Crystal record: CaNiAg4 (P-6m2)

This crystal was modelled from CaNiCu4 (P-6m2; itself a constructed crystal) by replacing Cu by Ag.

We optimised the atoms and lattice with plane-wave r2SCAN in our DFT code, keeping the symmetry. For comparison we relaxed it with PBEsol (our DFT code).

Computing times, on virtual CPUs of a shared AMD EPYC server
Method | k-points | One run
r2SCAN (our DFT code) | 9×9×10 | 79 s on 1 CPU
PBEsol (our DFT code) | 9×9×10 | 53 s on 1 CPU
r2SCAN+rVV10 (VASP) | 9×9×10 | not given
HSE06 (our DFT code) | 7×7×8 | 60 s on 6 CPUs
One run is the wall time to compute the 6-atom cell from scratch, at fixed geometry with those k-points, plus any analysis of its bands, orbitals and charges, which differs between methods.

The properties listed below are for a state with no moment on Ni. The plasma energy is the unscreened one, from the bands' slopes on the Fermi surface, which was sampled on a fine grid of its own, and not on the k-mesh. It is not the plasmon's energy, which is shifted by transitions between bands. Among metals that have been measured, Drude fits to optical data mostly come within 10% of such values for simple and noble metals. They are up to about 40% lower for transition metals and their compounds, and lower still for strongly correlated ones. The mean over directions is a root mean square. The product ρλ of resistivity and mean free path follows from the Fermi surface alone, which was sampled on a fine grid of its own, and not on the k-mesh. It assumes one mean free path λ for all electrons, and gives neither ρ nor λ by itself. The smaller it is, the less resistivity a thin film's or wire's surfaces add. As a guide to real films it is rough: among metals that have been measured, fits to resistivity against thickness match it for some, and are larger for most, at times tenfold. The mean over directions is a harmonic one.

data_CaNiAg4
_symmetry_space_group_name_H-M 'P-6m2'
_symmetry_Int_Tables_number 187
_cell_length_a 5.499
_cell_length_b 5.499
_cell_length_c 4.412
_cell_angle_alpha 90
_cell_angle_beta 90
_cell_angle_gamma 120
loop_
_atom_site_label
_atom_site_fract_x
_atom_site_fract_y
_atom_site_fract_z
Ca1 0 0 0
Ni1 0.3333 0.6667 0
Ag1 0.6667 0.3333 0
Ag2 0.0069 0.5035 0.5

Method | Formation energy (eV/atom) | Volume per atom (Å³) | Drude plasma energy (mean over directions), in eV | Resistivity times mean free path, ρλ (mean over directions), in 10⁻¹⁶ Ω m²
r2SCAN | −0.037 | 19.25 | 5.08 | 14.1
PBEsol | −0.059 | 18.73 | 5.02 | 14.1

It has no band gap in r2SCAN. It has none in HSE06 either. BLYP in the program VASP disagrees on the volume per atom, giving 21.13 Å³.

At 0 K, PBEsol in the program VASP finds no imaginary vibration at the zone centre, though the machine-learned potential SevenNet-0 finds a vibration that is very soft or unstable.